Relaxed crystal structures

BiNbO4 (Pbcn), relaxed in r2SCAN+rVV10:
{"group": "Pbcn", "cell": {"a": 5.175, "b": 12.633, "c": 5.151}, "sites": [["Bi", "4c", 0, 0.1567, 0.25], ["Nb", "4c", 0, 0.4214, 0.25], ["O", "8d", 0.2146, 0.3164, 0.1021], ["O", "8d", 0.2836, 0.0417, 1.051]]}

NbSbO4 (Pbcn), relaxed in r2SCAN+rVV10:
{"group": "Pbcn", "cell": {"a": 5.179, "b": 12.436, "c": 5.122}, "sites": [["Sb", "4c", 0, 0.1769, 0.25], ["Nb", "4c", 0, 0.4314, 0.25], ["O", "8d", 0.1949, 0.3082, 0.0882], ["O", "8d", 0.2792, 0.0349, 1.0452]]}

VSbO4 (Pbcn), relaxed in r2SCAN+rVV10:
{"group": "Pbcn", "cell": {"a": 4.975, "b": 12.034, "c": 5.25}, "sites": [["Sb", "4c", 0, 0.0975, 0.25], ["V", "4c", 0, 0.3918, 0.25], ["O", "8d", 0.1376, 0.3107, 0.0363], ["O", "8d", 0.2309, 0.0322, 0.9158]]}

BiTaO4 (Pbcn), relaxed in r2SCAN+rVV10:
{"group": "Pbcn", "cell": {"a": 5.186, "b": 12.635, "c": 5.154}, "sites": [["Bi", "4c", 0, 0.1604, 0.25], ["Ta", "4c", 0, 0.424, 0.25], ["O", "8d", 0.2149, 0.3171, 0.1047], ["O", "8d", 0.2862, 0.0418, 0.0549]]}
